Relaxed structures from a DFT study of Zn on Hf's site near the interface of amorphous HfO2 on amorphous InGaZn4O7

They can include metastable forms and reference structures, such as a clean host or a free molecule. Learned potentials proposed many of the starting structures, and made any amorphous part.

A periodic cell (Ga11Hf39In11O157Zn45, charge -1, net moment 1 μB), relaxed in r2SCAN:
263
Lattice="11 0 0 0 11 0 0 0 26.5684" pbc="T T T"
O 4.378 8.594 0.152
O 10.914 7.14 0.606
O 2.899 6.508 0.688
In 1.533 2.535 0.755
O 6.764 8.974 0.923
O 9.704 9.535 0.908
Zn 0.165 10.809 1.033
Zn 7.321 7.107 1.124
O 6.151 5.545 1.327
Zn 5.896 1.784 1.375
O 1.312 4.467 1.438
Zn 2.821 8.383 1.441
O 5.163 10.969 1.549
O 1.821 9.967 1.599
In 7.968 10.534 1.581
O 10.891 1.609 1.982
Zn 4.406 6.055 1.953
Zn 3.321 0.06 2.157
Zn 10.152 7.978 2.202
O 7.817 1.458 2.311
O 2.648 1.883 2.416
Zn 5.532 9.148 2.517
O 5.454 3.195 2.602
Ga 9.329 2.371 2.74
O 8.921 4.138 2.661
Zn 6.944 4.363 2.682
O 8.416 7.263 2.795
O 4.231 7.816 2.889
Zn 1.485 5.168 3.185
O 3.464 5.416 3.599
O 7.052 9.964 3.589
Zn 1.008 1.84 3.666
In 3.756 3.215 3.707
O 0.135 6.493 3.666
O 10.262 9.168 3.934
O 3.994 10.606 4.025
In 9.064 5.712 4.114
Zn 5.799 0.262 4.365
O 1.737 3.517 4.417
O 9.978 1.88 4.489
Zn 8.208 8.688 4.453
O 7.115 4.879 4.614
Ga 3.627 7.042 4.603
O 2.2 8.355 4.59
Zn 10.152 10.947 4.722
Ga 0.417 7.948 4.771
O 5.029 2.069 5.038
O 1.282 0.31 5.082
Ga 2.745 10.036 5.17
Zn 6.381 3.36 5.454
O 8.294 7.2 5.676
O 5.066 7.379 5.707
Zn 1.065 4.686 5.887
O 10.066 4.961 5.86
Zn 9.579 3.065 6.08
Zn 6.552 6.144 6.081
O 8.926 10.401 6.126
O 2.401 6.09 6.24
O 6.031 10.851 6.375
Ga 1.198 1.355 6.635
O 0.111 7.935 6.581
O 7.788 2.42 6.722
Zn 5.395 8.991 6.717
Zn 4.684 1.293 6.763
Ga 7.708 0.503 6.947
O 0.477 3.001 6.91
O 5.384 4.511 6.863
O 3.311 9.498 6.886
In 9.496 6.577 7.328
O 2.864 1.133 7.406
Zn 3.733 5.294 7.445
Zn 10.228 9.567 7.395
Zn 2.01 7.669 7.535
O 0.129 0.306 7.716
O 7.672 5.511 7.955
O 6.388 8.349 8.316
In 6.611 3.645 8.398
O 5.255 2.016 8.489
Ga 2.676 10.46 8.473
Zn 0.668 3.892 8.703
O 10.733 5.591 8.736
O 7.722 0.278 8.763
O 2.637 4.144 8.838
O 3.516 6.907 8.802
O 9.434 8.389 8.775
O 1.469 9.088 8.836
Zn 3.336 2.357 9.203
Zn 4.666 8.364 9.394
Ga 0.258 0.93 9.457
Zn 5.744 0.558 9.643
In 6.775 6.459 9.57
O 4.21 10.245 9.596
O 2.063 0.766 9.845
O 10.716 2.612 9.808
In 7.744 9.357 9.809
O 5.369 4.907 9.996
O 7.392 3.124 10.388
In 3.299 5.524 10.4
In 0.002 8.948 10.361
O 10.131 10.883 10.407
Zn 8.267 1.346 10.463
Ga 10.314 5.927 10.472
O 6.084 7.995 10.806
O 8.454 6.138 10.867
O 4.112 2.085 11.019
O 0.566 7.104 11.129
O 6.89 10.982 11.108
Zn 5.598 3.365 11.341
O 8.965 8.89 11.525
In 3.336 10.956 11.55
Zn 8.432 4.278 11.623
O 10.428 4.558 11.719
Zn 10.788 2.64 11.774
O 1.584 9.769 11.937
O 2.293 4.577 11.99
O 3.722 6.886 12.069
O 9.098 1.606 12.302
Zn 2.083 7.955 12.327
Zn 9.454 10.637 12.292
Zn 2.762 2.658 12.354
Zn 8.334 7.394 12.55
Ga 5.203 7.926 12.486
O 4.7 9.674 12.599
O 1.049 1.781 12.922
Zn 6.313 10.818 12.962
O 5.161 4.035 13.12
Zn 0.559 5.499 13.079
O 3.796 0.888 13.446
O 6.553 7.077 13.41
O 8.172 4.118 13.536
Zn 3.499 5.15 13.481
Zn 1.081 10.828 13.736
O 6.549 1.654 13.765
Ga 8.284 2.293 13.879
O 9.595 6.678 13.852
O 1.397 7.105 13.905
Zn 6.468 5.105 13.976
O 10.209 10.002 13.96
O 2.957 3.158 14.327
O 7.169 9.663 14.29
Zn 10.758 8.142 14.412
O 10.92 4.24 14.562
Hf 4.81 2.27 14.669
Zn 4.05 10.231 14.682
Hf 1.131 2.676 14.932
O 4.512 8.221 14.913
O 2.181 9.675 14.907
O 9.357 1.575 15.191
Hf 9.292 5.251 15.293
O 3.193 5.706 15.254
Hf 8.716 10.393 15.398
O 7.309 5.922 15.543
Hf 6.563 7.898 15.52
O 1.013 0.852 15.588
Hf 2.615 7.645 15.648
O 4.724 0.773 16.036
O 5.12 3.82 16.032
O 8.563 8.408 16.081
O 8.193 3.775 16.222
O 0.612 8.149 16.238
O 7.47 0.602 16.457
O 1.795 3.398 16.716
O 10.131 10.21 16.876
Hf 1.361 10.331 16.931
Hf 3.381 4.711 17.035
O 9.856 5.996 17.048
O 5.962 9.244 16.984
O 5.646 6.715 17.055
O 3 9.1 17.219
Hf 8.677 2.118 17.261
Hf 6.623 4.824 17.376
O 3.041 6.634 17.559
Hf 10.13 7.975 17.6
Hf 5.838 0.204 17.663
O 2.004 0.808 18.097
Hf 4.578 8.087 18.095
O 10.218 0.986 18.194
O 10.211 3.456 18.167
O 7.237 3.004 18.368
Hf 1.018 2.446 18.494
O 4.856 4.48 18.484
O 0.422 9.364 18.669
O 7.745 5.914 18.754
O 7.57 0.462 18.909
O 8.68 8.727 18.908
O 4.831 9.972 18.992
O 2.349 3.94 19.106
O 5.108 1.582 19.205
Hf 9.607 5.184 19.231
O 10.928 6.892 19.251
Hf 9.349 10.599 19.577
O 5.563 7.457 19.822
Hf 4.151 3.345 20.065
Hf 7.197 2.063 20.339
Hf 7.612 7.678 20.276
Hf 1.066 8.673 20.41
O 0.597 1.997 20.454
O 8.624 3.683 20.462
Zn 1.754 5.497 20.474
Hf 4.333 0.028 20.561
O 2.39 10.281 20.617
O 2.672 7.436 20.686
O 9.001 1.172 20.805
O 10.867 4.705 20.848
O 8.875 6.4 21.026
O 10.846 10.295 21.038
O 3.28 1.73 21.085
O 5.877 3.488 21.097
O 8.311 9.549 21.27
O 6.158 0.534 21.407
O 3.491 4.835 21.391
Hf 10.039 2.779 21.553
Hf 4.607 7.371 21.672
Hf 1.553 0.742 21.815
O 4.697 9.453 21.861
O 10.939 7.879 22.07
O 6.684 7.985 22.151
Hf 10.127 5.888 22.536
O 1.308 5.796 22.575
O 7.737 2.497 22.692
O 5.717 5.909 22.657
Hf 6.593 10.018 22.662
O 1.516 3.003 22.821
Hf 9.919 9.848 22.872
O 10.797 1.05 22.984
Hf 6.456 4.072 22.99
O 1.442 9.657 23.011
Hf 2.748 4.43 23.233
O 10.188 3.885 23.274
O 3.567 7.411 23.418
O 8.217 5.457 23.521
Hf 1.52 7.627 23.493
O 4.572 3.424 23.635
O 8.267 10.849 23.57
O 2.544 0.817 23.668
O 8.852 8.217 23.773
Hf 7.071 7.086 24.087
O 5.688 0.59 24.241
Hf 0.361 2.448 24.5
O 6.064 8.91 24.507
Hf 7.697 1.483 24.615
O 10.931 6.724 24.586
Hf 4.058 1.801 24.828
O 10.708 9.723 24.82
O 2.461 5.669 24.898
Hf 1.808 10.403 24.945
O 7.102 3.54 25.01
Zn 9.037 4.15 24.972
O 9.457 2.068 25.193
O 5.575 6.108 25.27
O 2.094 8.416 25.317
O 2.313 2.942 25.355
Hf 3.887 7.145 25.476
Hf 9.811 8.114 25.679
O 3.616 0.002 25.827
O 10.918 4.119 25.77
O 8.145 7.026 25.928
O 0.839 0.9 26.022
Hf 5.527 10.159 26.075
O 7.203 0.424 26.34
Zn 5.831 4.385 26.28
O 4.955 2.623 26.42
Hf 1.039 5.681 26.4

A periodic cell (Ga11Hf39In11O157Zn45, charge -2), relaxed in r2SCAN:
263
Lattice="11 0 0 0 11 0 0 0 26.5684" pbc="T T T"
O 4.382 8.627 0.172
O 10.957 7.172 0.63
O 2.931 6.532 0.665
In 1.477 2.529 0.828
O 6.785 8.988 0.902
O 9.706 9.545 0.885
Zn 0.196 10.786 1.023
Zn 7.327 7.115 1.119
O 6.156 5.559 1.345
Zn 5.904 1.799 1.383
Zn 2.819 8.398 1.421
O 1.337 4.492 1.475
In 7.976 10.544 1.581
O 5.155 10.984 1.562
O 1.812 9.959 1.696
Zn 4.397 6.058 1.94
O 10.876 1.592 2.015
Zn 3.32 0.063 2.192
Zn 10.162 7.98 2.208
O 7.81 1.453 2.351
O 2.635 1.878 2.467
Zn 5.541 9.146 2.478
O 5.447 3.203 2.619
O 8.915 4.133 2.683
Zn 6.935 4.373 2.694
Ga 9.32 2.368 2.77
O 8.424 7.265 2.799
O 4.248 7.822 2.887
Zn 1.486 5.173 3.223
O 3.469 5.427 3.614
O 7.053 9.953 3.582
Zn 1.003 1.836 3.708
In 3.752 3.219 3.727
O 0.125 6.482 3.697
O 10.265 9.159 3.936
O 3.994 10.598 4.049
In 9.057 5.712 4.129
Zn 5.802 0.243 4.37
O 9.978 1.873 4.513
O 1.737 3.52 4.45
Zn 8.202 8.679 4.453
O 7.107 4.878 4.631
Ga 3.659 7.065 4.579
O 2.205 8.337 4.61
Zn 10.15 10.935 4.726
Ga 0.417 7.941 4.785
O 5.029 2.057 5.045
O 1.273 0.291 5.099
Ga 2.741 10.025 5.183
Zn 6.375 3.351 5.458
O 8.284 7.197 5.685
O 5.061 7.369 5.728
Zn 1.044 4.678 5.921
O 10.044 4.948 5.879
Zn 9.567 3.054 6.104
Zn 6.545 6.133 6.108
O 8.916 10.393 6.122
O 2.364 6.069 6.295
O 6.026 10.832 6.38
O 0.094 7.929 6.588
Ga 1.189 1.34 6.651
O 7.777 2.408 6.731
Zn 4.679 1.275 6.766
Zn 5.378 8.978 6.757
O 0.461 2.981 6.927
O 5.37 4.493 6.87
O 3.313 9.488 6.895
Ga 7.698 0.49 6.953
In 9.479 6.568 7.343
O 2.859 1.119 7.409
Zn 10.208 9.555 7.396
Zn 3.722 5.277 7.453
Zn 1.996 7.636 7.56
O 0.121 0.284 7.723
O 7.645 5.514 7.972
O 6.37 8.331 8.349
In 6.6 3.633 8.407
O 5.253 1.994 8.491
Ga 2.676 10.437 8.476
Zn 0.664 3.873 8.721
O 10.716 5.564 8.74
O 7.724 0.253 8.764
O 3.522 6.885 8.828
O 9.422 8.373 8.771
O 1.469 9.065 8.84
O 2.631 4.115 8.851
Zn 3.336 2.332 9.21
Ga 0.256 0.907 9.464
Zn 4.66 8.337 9.465
In 6.76 6.441 9.617
O 4.212 10.227 9.593
Zn 5.746 0.546 9.657
O 2.06 0.744 9.844
O 10.698 2.584 9.808
In 7.724 9.328 9.822
O 5.371 4.864 10.005
O 7.395 3.091 10.382
In 3.307 5.492 10.411
In 10.991 8.924 10.358
O 10.132 10.86 10.414
Zn 8.281 1.316 10.46
Ga 10.31 5.903 10.48
O 8.456 6.108 10.877
O 6.066 7.968 10.861
O 4.119 2.042 11.022
O 0.572 7.081 11.104
O 6.901 10.96 11.107
Zn 5.605 3.32 11.345
O 8.964 8.857 11.51
In 3.345 10.925 11.542
Zn 8.43 4.247 11.62
O 10.433 4.527 11.717
Zn 10.768 2.605 11.777
O 1.603 9.727 11.922
O 2.298 4.53 11.985
O 3.736 6.845 12.074
O 9.091 1.564 12.311
Zn 2.089 7.907 12.292
Zn 9.452 10.6 12.301
Zn 2.748 2.612 12.36
Zn 8.337 7.389 12.577
Ga 5.178 7.904 12.608
O 4.734 9.685 12.585
O 1.032 1.743 12.907
Zn 6.391 10.741 12.976
O 5.154 3.969 13.123
Zn 0.56 5.429 13.091
O 3.713 0.853 13.448
O 6.582 7.004 13.409
O 8.165 4.065 13.518
Zn 3.495 5.101 13.479
Zn 1.097 10.758 13.724
O 6.556 1.589 13.778
Ga 8.29 2.245 13.903
O 9.61 6.65 13.856
O 1.451 7.018 13.861
O 10.242 9.903 13.914
Zn 6.472 5.056 13.951
O 2.932 3.13 14.34
O 7.239 9.573 14.276
Zn 10.84 8.069 14.418
Hf 4.795 2.189 14.641
O 10.914 4.194 14.573
Zn 4.041 10.172 14.652
O 4.546 8.159 14.754
Hf 1.105 2.601 14.928
O 2.179 9.559 14.899
O 9.406 1.519 15.185
Hf 9.282 5.219 15.295
O 3.244 5.648 15.272
Hf 8.807 10.26 15.435
O 1.065 0.758 15.541
O 7.267 5.856 15.557
Hf 2.635 7.559 15.639
Hf 6.543 7.833 15.552
O 4.753 0.676 15.996
O 5.096 3.699 16.015
O 8.196 3.713 16.164
O 0.695 7.844 16.236
O 8.491 8.319 16.15
O 7.567 0.466 16.509
O 1.779 3.278 16.718
O 10.316 9.934 16.698
Hf 1.374 10.268 16.928
Hf 3.383 4.547 16.98
O 9.789 5.988 17.026
O 5.534 6.667 17.036
O 5.909 9.167 17.011
Hf 8.737 2.068 17.221
O 3.019 8.97 17.193
Hf 6.62 4.749 17.349
Hf 10.165 7.941 17.558
Hf 5.859 0.135 17.659
O 2.96 6.45 17.665
O 1.91 0.775 18.097
O 10.225 3.521 18.084
Hf 4.539 8.023 18.188
O 10.16 1.036 18.296
O 7.2 2.862 18.26
O 4.855 4.41 18.449
Hf 0.915 2.411 18.547
O 7.713 5.783 18.681
O 0.505 9.281 18.709
O 7.497 0.315 18.982
O 8.801 8.715 18.951
O 4.788 9.959 19
O 2.321 3.977 19.057
O 5.107 1.561 19.195
Hf 9.566 5.121 19.213
O 0.057 6.702 19.173
Zn 1.906 5.995 19.378
Hf 9.362 10.657 19.587
O 5.668 7.448 19.831
Hf 4.112 3.453 20.091
Hf 7.132 2.022 20.254
O 2.857 7.628 20.326
Hf 7.656 7.787 20.335
O 8.52 3.601 20.355
Hf 4.341 0.087 20.549
O 0.525 2.086 20.531
Hf 1.172 8.834 20.498
O 2.386 10.436 20.606
O 8.903 1.135 20.873
O 10.668 4.631 20.925
O 8.874 6.44 20.963
O 3.272 1.825 21.061
O 5.869 3.454 21.11
O 10.854 10.392 21.06
O 3.633 5.074 21.271
O 8.311 9.564 21.322
O 6.118 0.585 21.468
Hf 9.862 2.791 21.625
Hf 4.629 7.362 21.634
Hf 1.547 0.877 21.824
O 4.683 9.473 21.839
O 10.897 7.979 22.087
O 6.662 8.028 22.187
Hf 10.178 5.879 22.439
O 1.285 5.941 22.511
O 7.847 2.581 22.744
O 5.751 5.932 22.686
Hf 6.527 10.066 22.724
O 1.654 3.149 22.921
O 1.578 9.674 22.939
Hf 9.869 9.906 22.861
O 10.828 1.111 23.036
Hf 6.463 4.09 22.974
Hf 2.794 4.689 23.066
O 10.24 3.912 23.331
O 3.494 7.341 23.33
O 8.244 5.501 23.473
Hf 1.434 7.697 23.549
O 4.564 3.519 23.644
O 8.241 10.904 23.597
O 2.55 0.912 23.664
O 8.791 8.31 23.842
Hf 7.082 7.095 24.09
O 5.682 0.623 24.265
Hf 0.416 2.531 24.524
O 5.974 8.911 24.524
O 10.925 6.736 24.641
Hf 7.72 1.54 24.665
O 10.795 9.645 24.735
Hf 4.032 1.92 24.838
O 2.467 5.695 24.894
Hf 1.841 10.466 24.896
O 7.118 3.599 25.009
Zn 9.056 4.216 24.962
O 9.481 2.101 25.221
O 5.579 6.155 25.289
O 2.166 8.489 25.312
Hf 3.894 7.202 25.439
O 2.312 2.909 25.526
Hf 9.804 8.122 25.691
O 3.612 0.057 25.821
O 10.92 4.141 25.832
O 8.173 6.973 25.938
O 0.818 0.865 26.023
Hf 5.504 10.212 26.074
Zn 5.845 4.431 26.273
O 7.196 0.466 26.371
O 5.01 2.656 26.421
Hf 1.064 5.691 26.415

A periodic cell (Ga11Hf39In11O157Zn45), relaxed in r2SCAN:
263
Lattice="11 0 0 0 11 0 0 0 26.5684" pbc="T T T"
O 4.39 8.683 0.226
O 2.971 6.531 0.624
O 0.003 7.148 0.625
In 1.433 2.562 0.904
O 6.822 8.98 0.868
O 9.731 9.514 0.903
Zn 0.163 10.807 1.12
Zn 7.391 7.122 1.155
O 6.17 5.599 1.274
Zn 5.948 1.822 1.434
O 1.277 4.534 1.479
Zn 2.826 8.38 1.474
O 5.188 0.004 1.569
O 1.853 9.993 1.56
In 8 10.533 1.587
Zn 4.412 6.045 1.935
O 10.858 1.591 2.065
Zn 3.336 0.076 2.192
Zn 10.197 7.95 2.227
O 7.808 1.441 2.369
O 2.636 1.882 2.486
Zn 5.56 9.12 2.47
O 5.422 3.284 2.556
O 8.917 4.14 2.667
Zn 6.94 4.42 2.664
Ga 9.3 2.377 2.817
O 8.451 7.263 2.803
O 4.249 7.813 2.882
Zn 1.492 5.197 3.232
O 3.474 5.427 3.588
O 7.066 9.929 3.558
In 3.767 3.231 3.729
O 0.129 6.511 3.682
Zn 1.007 1.851 3.752
O 10.284 9.181 3.931
O 4.003 10.602 4.034
In 9.076 5.711 4.135
Zn 5.823 0.227 4.35
O 1.748 3.539 4.443
O 9.981 1.887 4.539
Zn 8.233 8.707 4.486
O 7.12 4.897 4.594
Ga 3.642 7.05 4.595
O 2.207 8.361 4.559
Zn 10.167 10.948 4.741
Ga 0.428 7.96 4.79
O 5.07 2.059 4.998
O 1.286 0.299 5.102
Ga 2.753 10.028 5.174
Zn 6.411 3.36 5.431
O 8.315 7.201 5.683
O 5.074 7.378 5.709
Zn 1.073 4.685 5.918
O 10.079 4.96 5.882
Zn 9.593 3.067 6.128
Zn 6.57 6.153 6.081
O 8.912 10.384 6.107
O 2.405 6.104 6.21
O 6.045 10.825 6.356
O 0.125 7.942 6.595
Ga 1.213 1.339 6.662
Zn 4.708 1.278 6.724
O 7.802 2.418 6.71
Zn 5.4 8.977 6.741
O 5.422 4.515 6.821
O 0.485 2.982 6.921
O 3.302 9.469 6.883
Ga 7.706 0.5 6.951
In 9.512 6.57 7.347
O 2.892 1.108 7.4
Zn 3.769 5.297 7.358
Zn 10.203 9.565 7.389
Zn 2.03 7.67 7.529
O 0.142 0.278 7.726
O 7.692 5.521 7.967
O 6.397 8.328 8.337
O 5.315 2.01 8.417
In 6.653 3.647 8.367
Ga 2.685 10.43 8.471
Zn 0.698 3.876 8.708
O 2.671 4.105 8.733
O 3.549 6.888 8.745
O 7.786 0.273 8.754
O 10.747 5.567 8.761
O 9.428 8.376 8.766
O 1.498 9.052 8.873
Zn 3.374 2.333 9.143
Zn 4.678 8.328 9.426
Ga 0.273 0.911 9.464
In 6.802 6.454 9.603
O 4.228 10.209 9.576
Zn 5.693 0.636 9.722
O 2.074 0.742 9.84
O 10.749 2.6 9.819
In 7.722 9.359 9.797
O 5.412 4.872 9.949
In 3.349 5.47 10.281
In 10.967 8.908 10.332
Zn 8.305 1.337 10.433
O 7.447 3.116 10.365
O 10.155 10.854 10.411
Ga 10.311 5.884 10.494
O 4.239 1.933 10.894
O 8.462 6.104 10.903
O 6.069 7.976 10.855
O 6.917 10.972 11.083
O 0.523 7.096 11.152
Zn 5.639 3.304 11.252
O 8.93 8.86 11.517
In 3.35 10.879 11.494
Zn 8.406 4.263 11.682
Zn 10.829 2.639 11.774
O 2.439 4.395 11.821
O 10.433 4.545 11.779
O 3.707 6.88 11.97
O 1.608 9.735 11.979
O 9.142 1.592 12.292
Zn 2.836 2.566 12.329
Zn 2.042 7.875 12.28
Zn 9.463 10.61 12.266
Zn 8.283 7.383 12.588
Ga 5.173 7.893 12.566
O 4.724 9.693 12.633
Zn 6.447 10.676 12.928
O 1.076 1.846 12.971
O 5.144 3.852 13.027
Zn 3.558 5.149 13.203
Zn 0.303 5.539 13.221
O 3.683 0.97 13.335
O 6.515 6.937 13.422
O 8.137 4.083 13.59
Zn 1.131 10.745 13.73
O 6.645 1.5 13.768
Ga 8.341 2.258 13.876
O 9.581 6.664 13.911
O 1.401 7.017 13.894
O 10.231 9.95 13.903
Zn 6.371 4.955 14.082
O 7.226 9.508 14.266
Zn 10.801 8.131 14.432
Hf 4.876 2.144 14.531
Zn 4.068 10.155 14.648
O 2.961 3.16 14.652
O 10.879 4.238 14.703
O 4.543 8.199 14.808
Hf 1.039 2.58 14.974
O 3.569 5.738 14.954
O 2.225 9.563 14.965
O 9.428 1.586 15.215
Hf 9.252 5.269 15.425
Hf 8.774 10.299 15.393
O 1.063 0.723 15.534
Hf 6.491 7.83 15.534
O 7.256 5.901 15.63
Hf 2.626 7.473 15.604
O 5.351 3.719 15.769
O 4.77 0.651 15.926
O 0.634 7.979 16.244
O 8.481 8.354 16.167
O 8.193 3.779 16.271
O 7.562 0.498 16.496
Hf 3.369 4.392 16.456
O 10.257 10.03 16.661
O 1.692 3.225 16.816
Hf 1.344 10.221 16.891
O 5.944 9.178 17.011
O 2.442 6.027 17.14
O 5.41 6.647 17.069
O 9.781 6.045 17.194
Hf 8.698 2.096 17.254
O 2.936 8.743 17.303
Hf 6.53 4.73 17.357
Hf 10.076 8.056 17.532
Hf 5.868 0.134 17.607
O 1.879 0.718 18.107
O 10.199 3.517 18.105
O 4.62 4.242 18.157
Hf 4.596 8.074 18.237
O 10.098 1.06 18.346
O 7.116 2.833 18.296
Hf 0.878 2.355 18.588
O 0.266 9.47 18.707
O 7.611 5.685 18.755
Zn 1.734 5.691 18.938
O 4.767 9.998 18.941
O 7.469 0.336 19.01
O 4.966 1.498 19.088
O 8.759 8.703 19.054
Hf 9.476 5.086 19.216
O 0.254 6.925 19.308
O 2.218 3.806 19.375
Hf 9.342 10.679 19.596
O 3.399 6.667 19.73
Hf 4.101 3.144 19.795
O 5.801 7.646 19.88
O 3.007 8.022 20.204
Hf 7.126 1.997 20.333
O 8.543 3.576 20.375
Hf 0.943 8.711 20.367
Hf 7.701 7.778 20.503
Hf 4.251 10.995 20.542
O 0.505 1.952 20.585
O 2.299 10.277 20.62
O 10.821 4.548 20.773
O 5.726 3.466 20.915
O 9.037 6.406 20.938
O 8.891 1.116 20.954
O 3.228 1.7 21.119
O 10.776 10.306 21.111
O 6.049 0.551 21.419
O 8.185 9.521 21.466
Hf 9.923 2.775 21.621
Hf 4.576 7.444 21.577
Hf 1.509 0.717 21.864
O 4.629 9.547 21.909
O 4.563 5.467 22.093
O 10.927 8.024 22.131
Hf 10.518 5.851 22.222
O 1.589 6.132 22.267
O 6.484 7.855 22.325
O 7.512 2.551 22.656
Hf 6.268 4.108 22.85
Hf 6.431 10.082 22.776
Hf 9.779 9.972 22.939
O 10.764 1.173 23.005
O 1.522 3.439 23.018
O 7.519 5.609 23.122
O 1.612 9.821 23.087
O 9.968 4.148 23.203
Hf 2.906 4.787 23.176
O 3.559 7.607 23.377
Hf 1.51 7.82 23.543
O 8.167 10.961 23.611
O 4.485 3.453 23.688
O 2.274 1.114 23.828
O 8.777 8.354 23.92
O 5.642 0.583 24.269
Hf 7.129 7.159 24.271
Hf 0.496 2.496 24.54
O 0.017 6.762 24.575
O 5.933 8.902 24.597
Hf 7.626 1.61 24.668
O 2.512 5.785 24.841
O 10.753 9.706 24.783
Hf 3.981 1.931 24.935
O 7.175 3.697 24.962
Zn 9.086 4.165 24.992
O 9.463 2.139 25.068
O 5.511 6.115 25.121
Hf 1.792 10.505 25.053
Hf 3.938 7.332 25.436
O 2.114 8.5 25.383
O 2.359 2.989 25.657
O 10.959 4.154 25.738
Hf 9.891 8.105 25.704
O 3.603 0.073 25.835
O 8.283 6.859 25.967
O 0.76 0.943 26.098
Hf 5.526 10.259 26.117
Zn 5.9 4.454 26.242
O 7.234 0.486 26.363
O 5.146 2.625 26.377
Hf 1.113 5.696 26.397
